Relaxed point defects in Lu2Hf2O7 (C2/m)

Each is one defect in a periodic cell, named by the atoms that it adds and removes. Nearby atoms may have rearranged, and its site needn't be the most stable one. Unless it was free, the lattice is the bulk crystal's, which may come from another functional.

One O vacancy (Hf12Lu12O41, charge -2, atomic moments summing to 0.9 μB), loosely relaxed in r2SCAN:
65
Lattice="-0.9714 9.2981 5.4227 -0.9714 -9.2981 5.4227 10.2072 4.649 0.0171" pbc="T T T"
O 4.786 3.059 1.112
O 1.415 1.587 1.194
O 3.74 0.001 1.384
O 6.979 4.668 1.49
Hf 4.792 4.699 2.2
Hf 0.983 -0.004 2.306
O 2.89 4.779 2.602
O 6.346 -0.127 2.837
Hf 8.252 4.654 3.13
Hf 4.444 -0.048 3.237
Hf 1.058 -4.746 3.286
Hf 1.073 4.742 3.262
O 2.256 -0.017 3.946
O 9.114 -0.017 3.979
O 9.102 9.319 3.97
O 5.497 4.649 4.051
O 7.821 3.063 4.243
O 7.851 -3.013 4.343
O 4.386 -1.717 4.282
O 4.448 1.593 4.322
O 7.818 6.23 4.266
O 0.99 -6.375 4.363
O 1.142 -3.18 4.449
O 1.145 3.169 4.417
O 1.001 6.362 4.357
O 4.486 7.724 4.378
Lu 9.249 1.833 5.325
Lu 9.246 7.478 5.327
Lu 5.834 -2.871 5.428
Lu 2.43 -1.776 5.432
Lu 2.429 1.753 5.395
Lu 5.838 2.903 5.362
Lu 5.839 6.371 5.39
Lu 2.426 -7.551 5.498
Lu -0.984 -6.481 5.534
Lu -0.982 6.471 5.532
Lu 2.424 7.578 5.469
Lu 5.835 12.196 5.462
O 7.123 -1.469 6.412
O 7.118 10.78 6.442
O 0.413 -1.634 6.517
O 0.421 1.651 6.508
O 7.274 1.725 6.494
O 3.833 2.978 6.505
O 3.777 6.225 6.481
O 7.262 7.587 6.502
O 3.878 -2.93 6.577
O 0.446 7.719 6.594
O -0.85 -4.63 6.881
O 2.568 0.005 6.892
O -0.838 4.63 6.89
O 5.966 4.635 6.901
Hf 0.39 0.01 7.578
Hf 7.206 0.097 7.574
Hf 3.786 4.61 7.581
Hf 7.191 9.207 7.597
O 5.351 0.126 8.136
O 1.941 4.524 8.146
O 8.749 4.65 8.149
Hf 3.507 0.041 8.7
Hf 6.902 4.641 8.704
O 1.326 0.015 9.381
O 4.724 4.646 9.39
O 3.458 1.673 9.776
O 6.872 3.001 9.773

One O vacancy (Hf12Lu12O41, charge -4), loosely relaxed in r2SCAN:
65
Lattice="-0.9714 9.2981 5.4227 -0.9714 -9.2981 5.4227 10.2072 4.649 0.0171" pbc="T T T"
O 4.752 3.086 1.109
O 3.893 0.004 1.346
O 1.538 1.577 1.25
O 6.909 4.671 1.482
Hf 4.756 4.726 2.209
Hf 0.964 -0.004 2.355
O 2.847 4.857 2.567
O 6.388 -0.208 2.873
Hf 8.271 4.651 3.084
Hf 4.478 -0.078 3.23
Hf 1.028 -4.785 3.321
Hf 1.038 4.786 3.286
O 9.097 9.279 3.948
O 2.325 -0.023 3.958
O 9.121 0.019 3.965
O 5.341 4.644 4.093
O 7.696 3.072 4.189
O 7.688 6.211 4.214
O 7.843 -3.008 4.331
O 4.379 -1.769 4.251
O 4.482 1.564 4.329
O 0.938 -6.435 4.369
O 0.952 6.419 4.367
O 4.521 7.755 4.39
O 1.209 -3.278 4.544
O 1.225 3.264 4.49
Lu 9.256 1.937 5.189
Lu 9.253 7.369 5.181
Lu 5.838 -2.875 5.436
Lu 2.425 -1.775 5.426
Lu 2.427 1.746 5.382
Lu 5.834 2.907 5.364
Lu 5.831 6.357 5.396
Lu 2.429 -7.557 5.498
Lu 2.432 7.589 5.467
Lu 5.835 12.2 5.481
Lu -0.994 -6.587 5.672
Lu -0.99 6.577 5.682
O 7.054 -1.374 6.319
O 7.038 10.682 6.372
O 0.42 -1.642 6.53
O 0.436 1.672 6.521
O 7.326 1.784 6.491
O 3.829 2.948 6.529
O 3.741 6.19 6.473
O 7.31 7.527 6.496
O 3.884 -2.881 6.611
O 0.576 7.734 6.649
O -0.857 -4.67 6.898
O 2.574 0.009 6.895
O 5.958 4.631 6.919
O -0.834 4.667 6.914
Hf 7.235 0.134 7.541
Hf 0.388 0.016 7.564
Hf 3.764 4.585 7.592
Hf 7.225 9.16 7.577
O 5.36 0.182 8.105
O 1.931 4.465 8.179
O 8.749 4.648 8.151
Hf 3.528 0.061 8.693
Hf 6.904 4.632 8.721
O 1.334 0.016 9.366
O 4.717 4.639 9.391
O 3.463 1.699 9.756
O 6.855 2.975 9.764

One O vacancy (Hf12Lu12O41, charge -3, atomic moments summing to 0.5 μB), loosely relaxed in r2SCAN:
65
Lattice="-0.9714 9.2981 5.4227 -0.9714 -9.2981 5.4227 10.2072 4.649 0.0171" pbc="T T T"
O 4.766 3.067 1.113
O 1.463 1.6 1.241
O 3.795 0.001 1.366
O 6.929 4.671 1.494
Hf 4.781 4.71 2.202
Hf 0.959 -0.005 2.315
O 2.875 4.81 2.602
O 6.361 -0.157 2.836
Hf 8.276 4.656 3.121
Hf 4.454 -0.059 3.235
Hf 1.05 -4.763 3.291
Hf 1.057 4.768 3.268
O 2.306 -0.02 3.942
O 9.118 -0.01 3.976
O 9.098 9.308 3.966
O 5.441 4.649 4.07
O 7.773 3.051 4.195
O 7.754 6.253 4.205
O 7.83 -2.983 4.306
O 4.397 -1.734 4.276
O 4.469 1.586 4.321
O 0.969 -6.394 4.372
O 1.167 3.206 4.435
O 0.974 6.391 4.364
O 4.498 7.74 4.385
O 1.157 -3.202 4.459
Lu 9.256 1.877 5.283
Lu 9.255 7.422 5.274
Lu 5.84 -2.879 5.441
Lu 2.424 -1.769 5.419
Lu 2.421 1.745 5.38
Lu 5.838 2.906 5.359
Lu 5.838 6.369 5.387
Lu 2.426 -7.553 5.5
Lu 2.426 7.58 5.472
Lu 5.842 12.203 5.48
Lu -0.992 -6.526 5.576
Lu -0.991 6.528 5.585
O 7.108 -1.447 6.402
O 7.097 10.743 6.424
O 7.295 1.745 6.486
O 3.829 2.97 6.504
O 3.766 6.208 6.474
O 7.289 7.558 6.495
O 3.868 -2.912 6.584
O 0.434 -1.664 6.553
O 0.449 1.693 6.553
O 0.509 7.696 6.653
O -0.854 -4.637 6.883
O 2.57 0.008 6.888
O -0.835 4.64 6.893
O 5.969 4.635 6.911
Hf 0.388 0.014 7.566
Hf 7.214 0.116 7.568
Hf 3.784 4.599 7.585
Hf 7.207 9.181 7.591
O 5.347 0.143 8.113
O 8.749 4.65 8.149
O 1.946 4.507 8.168
Hf 3.509 0.051 8.696
Hf 6.904 4.637 8.716
O 1.324 0.016 9.371
O 4.722 4.642 9.394
O 6.843 2.958 9.728
O 3.464 1.681 9.777

One O vacancy (Hf12Lu12O41, charge -1, atomic moments summing to 0.5 μB), loosely relaxed in r2SCAN:
65
Lattice="-0.9714 9.2981 5.4227 -0.9714 -9.2981 5.4227 10.2072 4.649 0.0171" pbc="T T T"
O 4.785 3.04 1.115
O 1.353 1.62 1.22
O 3.62 -0.005 1.417
O 6.968 4.657 1.482
Hf 4.799 4.678 2.198
Hf 1.062 -0.002 2.274
O 2.916 4.732 2.678
O 6.319 -0.083 2.764
Hf 4.436 -0.031 3.241
Hf 8.171 4.65 3.166
Hf 1.064 -4.717 3.275
Hf 1.078 4.711 3.265
O 2.266 -0.009 3.957
O 9.104 -0.021 3.978
O 5.616 4.652 4.022
O 9.102 9.32 3.975
O 7.882 3.029 4.22
O 7.88 6.263 4.234
O 7.84 -2.999 4.326
O 4.412 -1.678 4.313
O 4.448 1.609 4.323
O 1.013 -6.335 4.38
O 1.091 -3.106 4.385
O 1.09 3.094 4.368
O 1.018 6.326 4.378
O 4.459 7.7 4.371
Lu -0.955 -2.851 5.367
Lu 5.834 -2.878 5.433
Lu 2.429 -1.771 5.43
Lu 2.428 1.755 5.407
Lu -0.957 2.857 5.369
Lu 5.839 2.899 5.367
Lu 5.838 6.383 5.391
Lu 2.424 -7.55 5.494
Lu 9.218 -1.8 5.495
Lu 2.424 7.563 5.471
Lu 9.219 11.09 5.493
Lu 5.834 12.191 5.454
O 0.424 -1.651 6.536
O 7.174 -1.547 6.479
O 0.428 1.658 6.531
O 7.25 1.683 6.48
O 3.837 2.999 6.491
O 3.803 6.246 6.491
O 7.244 7.62 6.484
O 7.172 10.852 6.494
O 3.852 -2.971 6.551
O 0.383 7.684 6.628
O -0.841 -4.629 6.884
O 2.568 0.003 6.893
O -0.839 4.626 6.887
O 5.975 4.639 6.892
Hf 0.391 0.005 7.586
Hf 7.199 0.065 7.587
Hf 3.792 4.623 7.582
Hf 7.184 9.236 7.597
O 5.348 0.082 8.149
O 1.943 4.565 8.137
O 8.749 4.648 8.151
Hf 3.499 0.024 8.703
Hf 6.9 4.643 8.699
O 1.316 0.008 9.393
O 4.723 4.646 9.392
O 3.455 1.649 9.793
O 6.863 2.99 9.753

One O vacancy (Hf12Lu12O41, charge +1, atomic moments summing to 0.4 μB), loosely relaxed in r2SCAN:
65
Lattice="-0.9714 9.2981 5.4227 -0.9714 -9.2981 5.4227 10.2072 4.649 0.0171" pbc="T T T"
O 4.846 3.005 1.089
O 3.424 0.138 1.438
O 6.943 4.663 1.451
Hf 1.355 -0.011 2.157
Hf 4.781 4.643 2.164
O 9.7 4.97 2.494
O 6.275 0.004 2.61
O 2.927 4.602 2.701
Hf 4.46 0.015 3.24
Hf 7.904 4.699 3.237
Hf 1.065 -4.742 3.328
Hf 1.087 4.655 3.279
O 2.251 -0.01 3.943
O 9.062 -0.064 4.018
O 5.735 4.654 3.957
O 9.122 9.307 4.002
O 1.043 -3.073 4.327
O 7.836 -3.013 4.341
O 4.431 -1.618 4.313
O 1.06 3.013 4.338
O 7.951 3.06 4.309
O 4.469 1.602 4.355
O 1.068 6.294 4.359
O 7.853 6.287 4.368
O 4.441 7.655 4.359
O 0.988 -6.324 4.557
Lu 2.581 -7.52 5.345
Lu -0.965 -2.889 5.424
Lu 5.811 -2.875 5.412
Lu 2.427 -1.788 5.41
Lu 2.442 1.765 5.435
Lu -0.961 2.88 5.435
Lu 5.855 2.898 5.415
Lu -0.965 6.397 5.44
Lu 5.838 6.411 5.446
Lu 2.432 7.542 5.421
Lu 5.884 12.186 5.43
Lu 9.14 -1.754 5.453
O 3.809 -3.025 6.5
O 0.422 -1.643 6.492
O 7.169 -1.584 6.496
O 0.435 1.633 6.523
O 7.236 1.645 6.506
O 3.835 3.033 6.478
O 7.222 7.667 6.524
O 7.254 10.924 6.529
O 3.763 6.284 6.553
O 0.414 7.645 6.579
O -0.837 -4.68 6.904
O 2.584 -0.024 6.865
O -0.821 4.617 6.938
O 5.959 4.647 6.888
Hf 0.397 -0.014 7.577
Hf 7.208 0.026 7.613
Hf 3.776 4.631 7.605
Hf 7.19 9.289 7.603
O -1.449 0.019 8.117
O 5.374 0.002 8.182
O 1.955 4.452 8.263
Hf 3.521 -0.033 8.665
Hf 6.91 4.648 8.684
O 1.353 0.006 9.373
O 4.742 4.641 9.39
O 3.524 1.627 9.731
O 6.919 3.021 9.776

One O vacancy (Hf30Lu30O104, charge +2), relaxed in r2SCAN:
164
Lattice="-12.6382 0 -5.4455 8.7477 0 -10.834 4.3738 -13.9471 -5.417" pbc="T T T"
O 3.592 -13.911 -20.15
O 0.09 -13.809 -19.24
Hf -1.794 -13.857 -18.531
Hf 4.866 -13.893 -18.453
Hf 1.535 -9.275 -18.394
O 9.485 -13.945 -17.749
O -0.633 -9.3 -17.697
O 4.906 -12.296 -17.351
O -1.841 -12.249 -17.444
O 1.546 -10.895 -17.304
O 1.497 -7.648 -17.32
O -1.881 -6.276 -17.305
Lu 9.623 -12.17 -16.3
Lu 6.277 -11.026 -16.265
Lu 2.89 -6.39 -16.26
Lu 2.908 -12.159 -16.211
Lu -0.478 -11.073 -16.244
Lu -0.524 -7.549 -16.231
O 0.881 -12.394 -15.188
O 7.646 -12.318 -15.194
O -2.482 -11.022 -15.156
O 10.983 -10.898 -15.164
O -2.615 -7.777 -15.173
O 4.272 -7.642 -15.17
O 0.829 -6.252 -15.16
O 0.852 -2.995 -15.216
O -2.487 -2.01 -15.183
O 4.288 -10.91 -15.143
O 9.851 -13.925 -14.842
O -0.398 -9.321 -14.792
O 6.429 -9.274 -14.794
O -3.743 -4.689 -14.842
O 3.01 -4.626 -14.813
Hf 7.676 -13.946 -14.11
Hf -2.576 -9.391 -14.079
Hf 4.258 -9.268 -14.074
Hf 0.867 -4.615 -14.103
Hf 11.038 -9.28 -14.034
Hf -2.631 -0.822 -13.661
O 2.401 -9.277 -13.565
O 5.802 -4.64 -13.614
O 9.207 -9.214 -13.469
O -4.38 -9.633 -13.36
O -0.953 -4.464 -13.449
Hf -2.829 -4.458 -13.089
Hf 0.559 -9.272 -13.005
Hf 7.345 -9.292 -12.981
Hf 3.974 -4.667 -13.012
Hf -6.231 -9.459 -12.858
O -2.868 -2.483 -12.376
O 1.797 -13.941 -12.294
O 8.676 -13.921 -12.339
O -1.616 -9.272 -12.3
O 5.179 -9.305 -12.253
O 1.815 -4.658 -12.305
O 8.59 -4.711 -12.328
O -4.938 -4.479 -12.326
O -1.584 -0.011 -12.15
O 0.528 -7.619 -11.962
O 3.954 -3.024 -11.952
O 7.326 -1.615 -11.966
O -6.15 -1.5 -11.988
O -2.781 -12.393 -11.914
O 0.549 -10.905 -11.924
O 7.354 -10.925 -11.897
O -6.213 -7.758 -11.92
O 7.302 -7.671 -11.892
O 3.985 -6.276 -11.892
O -2.81 -6.039 -11.913
O 0.605 -1.555 -11.921
O 3.98 -12.342 -11.849
O -6.356 -11.063 -11.557
Lu 8.682 -2.963 -10.975
Lu -4.703 -12.263 -10.871
Lu 8.751 -12.188 -10.851
Lu -1.48 -7.464 -10.89
Lu -4.854 -6.356 -10.9
Lu 1.959 -2.899 -10.855
Lu 5.319 -1.757 -10.879
Lu 1.936 -12.167 -10.837
Lu 5.347 -11.056 -10.791
Lu -1.438 -11.033 -10.836
Lu -8.269 -7.528 -10.819
Lu 5.334 -7.543 -10.775
Lu 8.724 -6.461 -10.831
Lu 1.946 -6.425 -10.847
Lu -4.929 -2.807 -10.829
Lu -1.373 -1.737 -10.737
O -3.513 -7.656 -9.856
O -3.462 -10.946 -9.753
O -6.871 -6.236 -9.829
O -0.042 -3.082 -9.792
O -6.894 -2.977 -9.835
O 6.718 -3.05 -9.826
O -3.386 -1.731 -9.763
O 3.329 -1.625 -9.778
O -0.059 -12.26 -9.734
O 6.752 -12.291 -9.7
O 3.314 -10.913 -9.737
O 3.31 -7.7 -9.747
O -0.054 -6.326 -9.734
O 6.729 -6.28 -9.713
O 2.035 -13.943 -9.401
O -8.172 -9.35 -9.361
O -1.348 -9.25 -9.419
O 2.107 -4.671 -9.384
O -4.743 -4.609 -9.423
O -8.143 -0.014 -9.427
O -1.289 -0.016 -9.344
O 5.501 -9.33 -9.233
Hf -0.196 -13.92 -8.717
Hf -3.531 -9.269 -8.728
Hf -0.092 -4.694 -8.672
Hf -6.911 -4.615 -8.728
Hf 6.708 -4.627 -8.679
Hf -3.479 -0.07 -8.681
Hf 3.292 -9.305 -8.643
O -2.127 -13.873 -8.433
O -5.393 -9.299 -8.212
O -8.761 -4.676 -8.203
O -1.956 -4.669 -8.181
O -5.347 -0.167 -8.222
O 4.841 -13.894 -8.104
O 1.459 -9.33 -8.055
O 1.487 -0.043 -8.05
O 4.897 -4.647 -8.043
Hf 2.97 -13.931 -7.62
Hf -0.421 -9.284 -7.615
Hf -10.605 -4.7 -7.65
Hf 3.021 -4.682 -7.576
Hf -3.803 -4.642 -7.613
Hf -7.182 -0.054 -7.649
Hf -0.368 -0.006 -7.533
O -2.62 -9.267 -6.917
O 0.847 -4.683 -6.878
O -5.991 -4.637 -6.922
O -9.365 -0.01 -6.903
O 4.205 -9.365 -6.793
O -10.664 -2.991 -6.697
O -7.277 -1.688 -6.59
O 2.905 -12.309 -6.512
O -0.499 -10.925 -6.544
O -0.44 -7.672 -6.52
O -3.857 -6.273 -6.535
O 2.995 -6.334 -6.513
O -3.824 -3.025 -6.517
O 2.987 -3.039 -6.515
O -0.445 -1.669 -6.521
Lu -5.862 -2.875 -5.458
Lu -9.305 -1.825 -5.513
Lu 4.349 -1.732 -5.481
Lu 4.163 -10.998 -5.42
Lu -2.469 -7.52 -5.445
Lu 0.962 -6.445 -5.429
Lu 0.961 -2.901 -5.436
Lu -2.452 -1.772 -5.416
O -1.063 -6.283 -4.38
O -4.497 -1.589 -4.392
O 2.334 -1.58 -4.418
O 2.369 -7.649 -4.281
O -1.042 -3.008 -4.334
O 1.095 -4.676 -3.992
Hf -1.093 -4.665 -3.298
Hf 2.314 -0.005 -3.263

One O vacancy (Hf12Lu12O41, charge +2), loosely relaxed in HSE06:
65
Lattice="-0.9714 9.2981 5.4227 -0.9714 -9.2981 5.4227 10.2072 4.649 0.0171" pbc="T T T"
O 4.875 2.992 1.099
O 6.965 4.669 1.439
O 3.132 0.301 1.489
Hf 4.803 4.625 2.169
Hf 1.343 -0.294 2.328
O 9.776 5.07 2.325
O 6.186 0.014 2.477
O 2.936 4.583 2.679
Hf 4.422 0.039 3.232
Hf 7.961 4.748 3.186
Hf 1.05 -4.73 3.344
Hf 1.098 4.645 3.267
O 5.788 4.654 3.935
O 9.007 -0.014 3.99
O 9.137 9.299 3.992
O 2.222 -0.088 4.054
O 1.03 -3.024 4.287
O 7.809 -3.001 4.317
O 4.422 -1.583 4.304
O 1.071 2.999 4.32
O 8.035 3.133 4.273
O 1.069 6.294 4.33
O 7.887 6.303 4.332
O 4.466 1.578 4.37
O 4.425 7.648 4.37
O 0.929 -6.301 4.646
Lu 5.791 -2.87 5.391
Lu -0.968 -2.844 5.43
Lu 9.027 -1.648 5.375
Lu -0.95 2.874 5.442
Lu 5.853 2.92 5.405
Lu -0.97 6.351 5.428
Lu 5.845 6.408 5.434
Lu 2.423 7.503 5.396
Lu 5.905 12.19 5.422
Lu 2.431 -1.819 5.491
Lu 2.435 1.769 5.473
O 3.835 -3.048 6.511
O 0.425 -1.645 6.528
O 7.119 -1.529 6.463
O 0.443 1.623 6.54
O 7.238 1.665 6.489
O 3.832 3.06 6.456
O 7.217 7.668 6.503
O 7.261 10.905 6.507
O 3.735 6.28 6.568
O 0.468 7.422 6.7
O -0.846 -4.68 6.905
O 2.585 -0.029 6.913
O 5.949 4.652 6.884
O -0.838 4.591 6.968
Hf 0.399 -0.012 7.604
Hf 7.201 0.053 7.611
Hf 3.754 4.628 7.612
Hf 7.141 9.285 7.57
O -1.442 0.049 8.149
O 5.389 0.015 8.227
O 1.944 4.385 8.329
Hf 3.536 -0.037 8.688
Hf 6.905 4.652 8.677
O 1.351 0.022 9.41
O 4.747 4.635 9.374
O 3.538 1.638 9.719
O 6.952 3.048 9.796
Lu 1.649 1.841 10.721

One O vacancy (Hf12Lu12O41, charge +1, atomic moments summing to 0.4 μB), loosely relaxed in HSE06:
65
Lattice="-0.9714 9.2981 5.4227 -0.9714 -9.2981 5.4227 10.2072 4.649 0.0171" pbc="T T T"
O 4.848 3.014 1.085
O 3.411 0.151 1.441
O 6.943 4.664 1.461
Hf 1.357 -0.035 2.179
Hf 4.78 4.643 2.159
O 9.707 4.961 2.502
O 6.271 0.004 2.608
O 2.926 4.601 2.701
Hf 4.455 0.016 3.237
Hf 7.905 4.699 3.243
Hf 1.065 -4.743 3.335
Hf 1.087 4.654 3.28
O 2.257 -0.012 3.948
O 5.737 4.654 3.949
O 9.063 -0.055 4.004
O 9.123 9.307 3.992
O 1.044 -3.079 4.332
O 7.838 -3.023 4.346
O 4.431 -1.609 4.314
O 1.06 3.015 4.335
O 7.948 3.067 4.312
O 4.468 1.594 4.357
O 1.071 6.284 4.367
O 7.859 6.279 4.372
O 4.444 7.663 4.36
O 0.989 -6.321 4.562
Lu 2.598 -7.509 5.333
Lu -0.966 -2.887 5.423
Lu 5.807 -2.877 5.412
Lu 2.427 -1.793 5.414
Lu 9.129 -1.741 5.437
Lu 2.441 1.769 5.438
Lu -0.96 2.881 5.435
Lu 5.85 2.897 5.413
Lu -0.965 6.394 5.442
Lu 5.837 6.414 5.445
Lu 2.436 7.542 5.424
Lu 5.886 12.185 5.431
O 3.808 -3.03 6.5
O 0.417 -1.634 6.488
O 7.166 -1.579 6.49
O 0.432 1.627 6.521
O 7.232 1.638 6.5
O 3.829 3.043 6.474
O 7.221 7.674 6.519
O 7.253 10.918 6.528
O 3.761 6.276 6.551
O 0.411 7.652 6.575
O -0.837 -4.681 6.908
O 2.582 -0.023 6.872
O -0.822 4.619 6.947
O 5.957 4.648 6.893
Hf 0.398 -0.011 7.576
Hf 7.209 0.025 7.606
Hf 3.775 4.63 7.605
Hf 7.186 9.287 7.598
O -1.447 0.018 8.123
O 5.375 -0.002 8.175
O 1.953 4.457 8.263
Hf 3.524 -0.032 8.666
Hf 6.91 4.646 8.687
O 1.357 0.008 9.368
O 4.746 4.64 9.383
O 3.538 1.618 9.732
O 6.924 3.028 9.782

One O vacancy (Hf12Lu12O41), loosely relaxed in HSE06:
65
Lattice="-0.9714 9.2981 5.4227 -0.9714 -9.2981 5.4227 10.2072 4.649 0.0171" pbc="T T T"
O 4.795 3.03 1.086
O 3.503 0.038 1.456
O 6.931 4.66 1.475
Hf 1.35 0.045 2.118
Hf 4.765 4.655 2.167
O 9.712 4.797 2.64
O 6.299 0.011 2.689
O 2.929 4.666 2.747
Hf 1.056 -4.709 3.305
Hf 4.457 0.017 3.263
Hf 1.077 4.638 3.271
Hf 7.888 4.67 3.267
O 2.292 0.034 3.927
O 9.095 -0.052 3.998
O 5.713 4.653 3.964
O 9.098 9.296 3.983
O 4.442 -1.617 4.33
O 7.893 3.037 4.338
O 1.041 6.272 4.342
O 4.448 7.667 4.35
O 1.055 -3.078 4.358
O 7.846 -3.025 4.356
O 4.472 1.622 4.362
O 1.053 3.053 4.396
O 7.85 6.269 4.38
O 1.022 -6.308 4.456
Lu 2.476 -7.546 5.415
Lu -0.97 -2.904 5.422
Lu 5.821 -2.876 5.426
Lu 2.425 -1.764 5.398
Lu 2.437 1.77 5.427
Lu -0.973 2.884 5.438
Lu 5.847 2.89 5.432
Lu 5.827 6.416 5.444
Lu 2.415 7.534 5.411
Lu 9.232 11.067 5.445
Lu 5.844 12.177 5.441
Lu -0.982 -6.484 5.481
O 3.8 -3.022 6.497
O 0.408 -1.62 6.472
O 7.202 -1.624 6.519
O 0.415 1.63 6.525
O 7.223 1.621 6.508
O 3.823 3.027 6.508
O 3.777 6.266 6.517
O 0.392 7.727 6.474
O 7.206 7.684 6.522
O 7.229 10.928 6.536
O -0.844 -4.671 6.896
O 2.566 -0.009 6.877
O -0.837 4.641 6.917
O 5.956 4.654 6.906
Hf 0.384 -0.009 7.575
Hf 7.198 0.001 7.6
Hf 3.776 4.641 7.599
Hf 7.19 9.297 7.614
O 5.35 -0.007 8.136
O 8.739 4.639 8.117
O 1.937 4.558 8.187
Hf 3.505 -0.015 8.679
Hf 6.904 4.645 8.701
O 1.345 -0.006 9.362
O 4.726 4.645 9.394
O 3.497 1.602 9.78
O 6.876 3.01 9.767

One O vacancy (Hf12Lu12O41, charge -1, atomic moments summing to 0.4 μB), relaxed in HSE06:
65
Lattice="-0.9714 9.2981 5.4227 -0.9714 -9.2981 5.4227 10.2072 4.649 0.0171" pbc="T T T"
O 4.778 3.056 1.085
O 3.537 -0.028 1.418
O 6.936 4.664 1.48
Hf 1.348 0.048 2.07
Hf 4.767 4.674 2.167
O 6.286 0.046 2.693
O 9.724 4.797 2.652
O 2.966 4.827 2.827
Hf 4.427 0.033 3.245
Hf 1.049 -4.708 3.301
Hf 1.097 4.631 3.257
Hf 7.894 4.672 3.271
O 2.299 0.01 3.925
O 9.097 -0.036 3.989
O 5.726 4.649 3.965
O 9.082 9.281 3.98
O 7.818 -2.968 4.305
O 4.456 -1.604 4.315
O 7.9 3.037 4.339
O 0.986 6.311 4.277
O 1.015 -6.31 4.436
O 1.066 -3.092 4.371
O 4.478 1.63 4.368
O 7.852 6.267 4.39
O 4.467 7.675 4.353
O 1.082 3.178 4.544
Lu -0.968 -2.921 5.42
Lu 5.828 -2.866 5.413
Lu 2.43 -1.757 5.385
Lu 2.44 1.768 5.402
Lu 5.851 2.885 5.438
Lu -0.968 6.423 5.429
Lu 5.823 6.409 5.445
Lu 2.395 7.52 5.394
Lu 5.833 12.181 5.447
Lu 2.428 -7.558 5.45
Lu -0.947 -6.541 5.519
Lu -0.971 2.896 5.452
O 3.817 -3.016 6.478
O 0.419 -1.63 6.456
O 0.405 1.597 6.5
O 7.216 1.602 6.493
O 3.836 2.992 6.534
O 3.762 6.221 6.478
O 7.188 7.689 6.523
O 7.221 10.933 6.542
O 7.212 -1.665 6.553
O 0.427 7.616 6.561
O -0.852 -4.655 6.893
O 2.571 -0.01 6.869
O -0.85 4.635 6.914
O 5.953 4.65 6.919
Hf 0.382 -0.028 7.564
Hf 7.202 -0.016 7.597
Hf 3.775 4.622 7.597
Hf 7.175 9.3 7.622
O 8.718 4.621 8.04
O 5.343 -0.001 8.117
O 1.936 4.546 8.186
Hf 3.497 -0.007 8.684
Hf 6.915 4.663 8.715
O 1.35 -0.019 9.341
O 4.722 4.647 9.398
O 3.496 1.599 9.797
O 6.871 3.023 9.779

One O vacancy (Hf12Lu12O41, charge -2), relaxed in HSE06:
65
Lattice="-0.9714 9.2981 5.4227 -0.9714 -9.2981 5.4227 10.2072 4.649 0.0171" pbc="T T T"
O 4.777 3.072 1.072
O 3.552 -0.072 1.392
O 6.94 4.661 1.488
Hf 1.339 0.038 2.041
Hf 4.76 4.677 2.169
O -0.471 0.09 2.683
O 6.268 0.07 2.664
O 2.99 4.955 2.874
Hf 4.403 0.043 3.231
Hf 1.128 4.608 3.246
Hf 1.045 -4.702 3.301
Hf 7.893 4.665 3.279
O 2.307 -0.029 3.927
O 9.091 -0.016 3.982
O 5.724 4.642 3.97
O 9.074 9.263 3.98
O 0.948 6.336 4.223
O 7.794 -2.912 4.263
O 4.473 -1.597 4.304
O 1.006 -6.31 4.422
O 1.07 -3.101 4.39
O 4.504 1.618 4.39
O 7.889 3.032 4.352
O 7.848 6.266 4.39
O 4.478 7.685 4.355
O 1.12 3.328 4.707
Lu 2.435 1.778 5.347
Lu -0.97 -2.932 5.429
Lu 5.832 -2.861 5.406
Lu 2.438 -1.753 5.381
Lu -0.956 6.431 5.422
Lu 5.817 6.406 5.448
Lu 2.375 7.51 5.37
Lu 5.829 12.181 5.444
Lu 2.391 -7.566 5.48
Lu -0.97 2.908 5.457
Lu 5.851 2.882 5.457
Lu -0.928 -6.584 5.552
O 0.43 -1.641 6.45
O 0.399 1.561 6.446
O 3.833 -3.02 6.467
O 7.211 1.592 6.497
O 3.832 2.982 6.542
O 3.751 6.199 6.456
O 7.181 7.696 6.516
O 7.223 10.94 6.544
O 7.217 -1.694 6.579
O 0.451 7.542 6.62
O -0.862 -4.641 6.895
O 2.576 -0.006 6.857
O -0.859 4.631 6.918
O 5.952 4.655 6.941
Hf 0.38 -0.037 7.546
Hf 7.209 -0.029 7.601
Hf 3.777 4.616 7.598
Hf 7.164 9.306 7.623
O 8.698 4.616 7.954
O 5.341 -0.004 8.106
O 1.943 4.551 8.21
Hf 3.491 0.001 8.68
Hf 6.939 4.679 8.737
O 1.356 -0.025 9.315
O 4.726 4.651 9.407
O 3.494 1.598 9.802
O 6.858 3.008 9.76

One interstitial He atom (HeHf10Lu10O35), relaxed in r2SCAN with the lattice free:
56
Lattice="-0.0003 9.3385 0.0006 -7.7731 0.0006 5.4261 16.9878 -14.0083 0.0021" pbc="T T T"
Lu 13.597 -6.436 0.01
Lu 0.014 6.455 0.011
O 4.73 3.115 0.99
O 14.967 -10.986 1.083
O 8.154 -7.738 1.059
O 14.964 -7.716 1.063
O 11.571 -6.315 1.068
O 4.784 -2.988 1.092
O 11.577 -3.037 1.078
O 8.192 -1.672 1.077
O 1.399 -1.636 1.088
O 1.374 1.647 1.066
O 10.333 -9.348 1.45
O 6.931 -4.672 1.454
O 13.729 -4.674 1.452
O 3.542 0.023 1.45
O 0.142 4.671 1.453
Hf 4.755 -4.637 2.143
Hf 11.551 -4.676 2.153
Hf 1.364 0.01 2.153
Hf 8.155 -0.034 2.15
Hf -2.041 4.664 2.154
He 6.31 -7.012 2.711
O 2.917 -4.661 2.731
O 9.701 -4.661 2.692
O 6.309 -0.104 2.712
O -0.485 -0.001 2.704
O -3.885 4.668 2.717
Hf 11.254 -9.328 3.27
Hf 1.067 -4.675 3.27
Hf 7.864 -4.636 3.281
Hf -2.329 -0.004 3.267
Hf 4.462 -0.033 3.274
O 9.076 -9.315 3.973
O 5.687 -4.671 3.969
O -4.511 0.002 3.968
O 2.285 -0.009 3.974
O -1.111 4.665 3.972
O 1.041 -3.035 4.345
O 7.834 -2.987 4.331
O 4.426 -1.671 4.348
O -2.349 -1.645 4.34
O -5.768 3.035 4.334
O 4.464 -7.737 4.363
O 7.888 -6.222 4.435
O -2.346 1.624 4.36
O 1.047 3.025 4.356
O -5.743 6.318 4.355
Lu 9.215 -11.092 5.425
Lu 2.423 -7.584 5.424
Lu -0.973 -2.903 5.423
Lu 5.818 -2.903 5.426
Lu -4.37 -1.753 5.424
Lu 2.422 -1.787 5.425
Lu -4.384 1.786 5.411
Lu -0.978 2.903 5.413
